Relaxed structures from a DFT study of the reaction N-H* + SiH(NMe2)3 → N-SiH(NMe2)2* + HNMe2 (first ligand exchange) on Si(100)-(2×1), with one NH2 and one H on each dimer, and every NH2 on the same side of the row

They can include metastable forms, forms that only their symmetry keeps from distorting, and reference structures, such as a clean host or a free molecule. Many lattices were held, and may come from another functional. Learned potentials proposed many of the starting structures, and made any amorphous part.

A slab (4 C, 40 H, 6 N and 57 Si atoms), relaxed in r2SCAN+rVV10 with the first 32 atoms held:
107
Lattice="10.8715 0 0 0 10.8715 0 0 0 30" pbc="T T F"
H 0.806 0.806 6.005
H 6.239 0.804 6
H 1.912 1.912 6.005
H 7.35 1.914 6
H 3.524 3.524 6.005
H 8.957 3.522 6
H 4.63 4.63 6.005
H 10.068 4.632 6
H 0.804 6.239 6
H 6.242 6.242 6.005
H 7.348 7.348 6.005
H 1.914 7.35 6
H 3.522 8.957 6
H 8.959 8.959 6.005
H 4.632 10.068 6
H 10.066 10.066 6.005
Si 0 0 6.928
Si 5.436 0 6.928
Si 2.718 2.718 6.928
Si 8.154 2.718 6.928
Si 0 5.436 6.928
Si 5.436 5.436 6.928
Si 2.718 8.154 6.928
Si 8.154 8.154 6.928
Si 4.077 1.359 8.287
Si 9.513 1.359 8.287
Si 1.359 4.077 8.287
Si 6.795 4.077 8.287
Si 4.077 6.795 8.287
Si 9.513 6.795 8.287
Si 1.359 9.513 8.287
Si 6.795 9.513 8.287
Si 8.132 0.025 9.645
Si 5.465 2.694 9.64
Si 10.847 2.738 9.643
Si 8.177 5.406 9.639
Si 2.695 5.461 9.642
Si 0.022 8.138 9.643
Si 5.412 8.176 9.64
Si 2.734 10.85 9.643
Si 1.348 1.353 10.925
Si 4.086 4.078 10.908
Si 6.794 6.787 10.907
Si 9.518 9.523 10.926
Si 6.801 1.365 11.086
Si 9.507 4.067 11.082
Si 1.357 6.799 11.077
Si 4.074 9.514 11.074
Si 2.735 2.708 12.212
Si 5.442 5.43 12.235
Si 8.165 8.135 12.211
Si 10.862 0.011 12.273
Si 8.163 2.709 12.507
Si 0.002 5.425 12.464
Si 2.72 8.154 12.476
Si 5.438 10.869 12.467
Si 4.007 1.429 13.714
Si 1.456 4 13.681
Si 6.721 4.149 13.736
Si 4.159 6.728 13.715
Si 9.445 6.857 13.708
Si 6.88 9.427 13.678
Si 1.289 9.579 13.735
Si 9.584 1.289 13.798
Si 2.214 0.512 14.937
Si 4.916 3.225 14.935
Si 3.228 4.949 14.946
Si 7.641 5.958 14.931
Si 5.948 7.678 14.944
Si 10.353 8.654 14.922
Si 0.534 2.262 14.98
Si 8.608 10.353 14.975
H 2.651 0.124 16.313
H 5.26 2.854 16.343
H 8.019 5.613 16.338
H 10.722 8.233 16.313
H 0.2 3.968 16.508
N 7.973 10.74 16.529
N 0.257 2.955 16.56
N 2.918 5.452 16.589
N 5.642 8.223 16.578
H 5.082 9.066 16.65
H 2.379 6.302 16.711
H 8.498 3.154 16.792
H 7.455 10.008 17.002
H 8.511 0.449 17.173
H 2.58 4.746 17.233
H 5.254 7.524 17.204
H 7.25 2.316 17.716
C 8.201 2.854 17.799
H 1.162 9.921 17.782
H 10.355 10.422 18.039
Si 0.015 2.361 18.158
H 3 0.634 18.441
N 9.215 1.985 18.388
H 8.028 3.762 18.398
C 0.492 10.478 18.453
N 0.918 0.983 18.594
H 0.485 3.475 19.036
C 2.267 1.11 19.108
H 2.543 2.163 19.212
H 0.494 9.963 19.426
H 7.897 0.837 19.563
C 8.789 1.467 19.682
H 2.357 0.638 20.097
H 9.578 0.862 20.131
H 8.532 2.274 20.385

A slab (4 C, 40 H, 6 N and 57 Si atoms), relaxed in r2SCAN+rVV10 with the first 32 atoms held:
107
Lattice="10.8715 0 0 0 10.8715 0 0 0 30" pbc="T T F"
H 0.806 0.806 6.005
H 6.239 0.804 6
H 1.912 1.912 6.005
H 7.35 1.914 6
H 3.524 3.524 6.005
H 8.957 3.522 6
H 4.63 4.63 6.005
H 10.068 4.632 6
H 0.804 6.239 6
H 6.242 6.242 6.005
H 7.348 7.348 6.005
H 1.914 7.35 6
H 3.522 8.957 6
H 8.959 8.959 6.005
H 4.632 10.068 6
H 10.066 10.066 6.005
Si 0 0 6.928
Si 5.436 0 6.928
Si 2.718 2.718 6.928
Si 8.154 2.718 6.928
Si 0 5.436 6.928
Si 5.436 5.436 6.928
Si 2.718 8.154 6.928
Si 8.154 8.154 6.928
Si 4.077 1.359 8.287
Si 9.513 1.359 8.287
Si 1.359 4.077 8.287
Si 6.795 4.077 8.287
Si 4.077 6.795 8.287
Si 9.513 6.795 8.287
Si 1.359 9.513 8.287
Si 6.795 9.513 8.287
Si 8.133 0.025 9.645
Si 5.466 2.695 9.64
Si 10.848 2.738 9.643
Si 8.175 5.407 9.64
Si 2.696 5.461 9.642
Si 0.022 8.138 9.643
Si 5.412 8.175 9.641
Si 2.734 10.848 9.641
Si 1.347 1.349 10.922
Si 4.087 4.08 10.908
Si 6.79 6.785 10.91
Si 9.518 9.523 10.926
Si 6.802 1.364 11.085
Si 9.506 4.067 11.08
Si 1.36 6.801 11.078
Si 4.072 9.512 11.074
Si 2.742 2.698 12.202
Si 5.438 5.432 12.244
Si 8.165 8.132 12.21
Si 10.863 0.009 12.274
Si 8.165 2.709 12.504
Si 0.002 5.426 12.459
Si 2.72 8.156 12.482
Si 5.438 10.866 12.463
Si 4.012 1.427 13.712
Si 1.453 3.988 13.657
Si 6.721 4.142 13.736
Si 4.15 6.727 13.731
Si 9.451 6.86 13.708
Si 6.877 9.425 13.672
Si 1.287 9.579 13.74
Si 9.584 1.29 13.797
Si 2.217 0.513 14.934
Si 4.907 3.232 14.928
Si 3.189 4.945 14.933
Si 7.649 5.952 14.923
Si 5.959 7.669 14.943
Si 10.351 8.655 14.929
Si 0.539 2.262 14.974
Si 8.605 10.352 14.968
H 2.653 0.131 16.313
H 5.249 2.86 16.337
H 8.012 5.621 16.338
H 10.708 8.239 16.32
H 0.224 3.983 16.497
N 2.628 5.454 16.5
N 7.958 10.744 16.515
N 0.286 2.97 16.552
N 5.701 8.188 16.597
H 8.536 3.17 16.731
H 4.995 8.9 16.75
H 3.103 6.217 16.962
H 7.409 10.024 16.973
H 8.494 0.443 17.167
H 2.355 4.745 17.169
H 5.616 7.468 17.304
H 7.265 2.324 17.616
C 8.21 2.866 17.728
H 1.14 9.916 17.744
H 10.333 10.429 17.97
Si 0.018 2.363 18.141
N 9.212 2.003 18.346
H 8.018 3.774 18.322
C 0.461 10.471 18.407
H 2.977 0.593 18.46
N 0.898 0.97 18.576
H 0.49 3.459 19.04
C 2.238 1.073 19.118
H 2.528 2.12 19.236
H 0.436 9.942 19.373
H 7.862 0.888 19.515
C 8.765 1.502 19.637
H 2.301 0.59 20.104
H 9.539 0.883 20.097
H 8.517 2.317 20.335

A slab (4 C, 40 H, 6 N and 57 Si atoms), relaxed in r2SCAN+rVV10 with the first 32 atoms held:
107
Lattice="10.8715 0 0 0 10.8715 0 0 0 30" pbc="T T F"
H 0.806 0.806 6.006
H 6.239 0.804 6
H 1.912 1.912 6.006
H 7.35 1.914 6
H 3.524 3.524 6.006
H 8.957 3.522 6
H 4.63 4.63 6.006
H 10.068 4.632 6
H 0.804 6.239 6
H 6.242 6.242 6.006
H 7.348 7.348 6.006
H 1.914 7.35 6
H 3.522 8.957 6
H 8.959 8.959 6.006
H 4.632 10.068 6
H 10.066 10.066 6.006
Si 0 0 6.928
Si 5.436 0 6.928
Si 2.718 2.718 6.928
Si 8.154 2.718 6.928
Si 0 5.436 6.928
Si 5.436 5.436 6.928
Si 2.718 8.154 6.928
Si 8.154 8.154 6.928
Si 4.077 1.359 8.287
Si 9.513 1.359 8.287
Si 1.359 4.077 8.287
Si 6.795 4.077 8.287
Si 4.077 6.795 8.287
Si 9.513 6.795 8.287
Si 1.359 9.513 8.287
Si 6.795 9.513 8.287
Si 8.133 0.025 9.646
Si 5.465 2.695 9.64
Si 10.848 2.738 9.645
Si 8.177 5.406 9.639
Si 2.696 5.461 9.642
Si 0.022 8.138 9.644
Si 5.412 8.176 9.641
Si 2.733 10.85 9.644
Si 1.348 1.353 10.928
Si 4.086 4.079 10.909
Si 6.794 6.786 10.907
Si 9.519 9.525 10.927
Si 6.801 1.366 11.087
Si 9.506 4.067 11.083
Si 1.357 6.799 11.078
Si 4.073 9.514 11.074
Si 2.735 2.709 12.214
Si 5.442 5.431 12.237
Si 8.164 8.134 12.209
Si 10.863 0.011 12.277
Si 5.437 -0.001 12.467
Si 8.162 2.71 12.508
Si 0.002 5.425 12.464
Si 2.72 8.155 12.477
Si 4.008 1.43 13.716
Si 1.456 4.002 13.683
Si 6.722 4.15 13.739
Si 4.159 6.729 13.717
Si 9.444 6.857 13.707
Si 6.879 9.427 13.674
Si 1.291 9.578 13.74
Si 9.584 1.29 13.801
Si 2.215 0.512 14.94
Si 4.915 3.227 14.937
Si 3.228 4.951 14.948
Si 7.641 5.961 14.933
Si 5.948 7.681 14.945
Si 10.351 8.653 14.923
Si 0.536 2.262 14.982
Si 8.605 10.352 14.972
H 2.649 0.132 16.32
H 5.253 2.856 16.346
H 8.019 5.619 16.34
H 10.715 8.23 16.314
H 0.238 3.966 16.521
N 7.963 10.732 16.525
N 0.27 2.952 16.565
N 2.925 5.453 16.593
N 5.644 8.227 16.579
H 8.513 3.152 16.734
H 2.374 6.294 16.72
H 5.1 9.081 16.653
H 7.456 9.992 17
H 8.494 0.449 17.166
H 2.607 4.743 17.242
H 5.245 7.534 17.203
H 7.242 2.321 17.634
C 8.193 2.854 17.735
H 1.146 9.918 17.77
H 10.333 10.417 17.988
Si 10.868 2.352 18.156
N 9.19 1.982 18.346
H 8.012 3.765 18.327
C 0.458 10.466 18.431
H 2.967 0.621 18.511
N 0.881 0.967 18.607
H 0.458 3.459 19.046
C 2.213 1.081 19.166
H 2.484 2.13 19.308
H 0.432 9.932 19.394
H 7.838 0.835 19.482
C 8.731 1.459 19.626
H 2.271 0.581 20.145
H 9.506 0.845 20.09
H 8.462 2.263 20.329

A slab (4 C, 40 H, 6 N and 57 Si atoms), relaxed in r2SCAN+rVV10 with the first 32 atoms held:
107
Lattice="10.8715 0 0 0 10.8715 0 0 0 30" pbc="T T F"
H 0.806 0.806 6.006
H 6.239 0.804 6
H 1.912 1.912 6.006
H 7.35 1.914 6
H 3.524 3.524 6.006
H 8.957 3.522 6
H 4.63 4.63 6.006
H 10.068 4.632 6
H 0.804 6.239 6
H 6.242 6.242 6.006
H 7.348 7.348 6.006
H 1.914 7.35 6
H 3.522 8.957 6
H 8.959 8.959 6.006
H 4.632 10.068 6
H 10.066 10.066 6.006
Si 0 0 6.928
Si 5.436 0 6.928
Si 2.718 2.718 6.928
Si 8.154 2.718 6.928
Si 0 5.436 6.928
Si 5.436 5.436 6.928
Si 2.718 8.154 6.928
Si 8.154 8.154 6.928
Si 4.077 1.359 8.287
Si 9.513 1.359 8.287
Si 1.359 4.077 8.287
Si 6.795 4.077 8.287
Si 4.077 6.795 8.287
Si 9.513 6.795 8.287
Si 1.359 9.513 8.287
Si 6.795 9.513 8.287
Si 8.131 0.022 9.639
Si 5.453 2.696 9.643
Si 10.849 2.744 9.646
Si 8.181 5.414 9.641
Si 2.693 5.457 9.642
Si 0.023 8.126 9.641
Si 5.415 8.177 9.643
Si 2.741 10.854 9.643
Si 1.365 1.368 10.922
Si 4.068 4.074 10.922
Si 6.802 6.796 10.915
Si 9.509 9.506 10.911
Si 6.797 1.361 11.074
Si 9.518 4.085 11.086
Si 1.353 6.784 11.081
Si 4.076 9.515 11.078
Si 5.448 5.426 12.219
Si 8.16 8.15 12.242
Si 0.009 10.858 12.214
Si 2.711 2.727 12.262
Si 5.445 -0.001 12.472
Si 8.157 2.72 12.47
Si 0.01 5.426 12.506
Si 2.72 8.139 12.463
Si 9.601 1.283 13.688
Si 4.021 1.431 13.721
Si 6.723 4.146 13.72
Si 4.172 6.723 13.692
Si 9.441 6.867 13.741
Si 6.88 9.449 13.724
Si 1.292 9.573 13.702
Si 1.438 4.005 13.788
Si 2.225 0.49 14.901
Si 4.929 3.23 14.944
Si 7.629 5.947 14.934
Si 10.365 8.678 14.937
Si 0.49 2.178 14.971
Si 3.253 4.977 14.977
Si 5.94 7.671 14.951
Si 8.671 10.4 14.951
H 2.597 0.077 16.291
H 5.329 2.848 16.337
H 7.97 5.575 16.341
H 10.747 8.33 16.344
N 8.356 0.088 16.585
N 10.826 2.447 16.606
N 2.999 5.602 16.584
H 2.622 6.544 16.607
N 5.608 8.147 16.594
H 7.642 0.807 16.652
H 5.152 9.042 16.724
H 9.984 1.914 16.823
H 10.276 4.943 16.932
H 2.467 5.027 17.235
H 5.148 7.45 17.17
H 8.126 10.23 17.253
H 2.367 2.6 17.504
H 0.303 6.292 17.656
C 10.657 5.345 17.871
Si 0.958 2.787 17.965
N 0.678 4.393 18.498
H 9.797 5.582 18.517
H 2.205 0.379 18.63
H 0.613 10.521 18.913
C 1.327 0.404 19.281
N 0.759 1.737 19.303
H 1.905 5.789 19.511
C 1.297 4.894 19.711
H 9.693 1.175 19.975
C 10.515 1.867 20.218
H 10.121 2.886 20.191
H 1.944 4.132 20.151
H 1.642 0.103 20.289
H 0.542 5.172 20.462
H 10.834 1.651 21.247
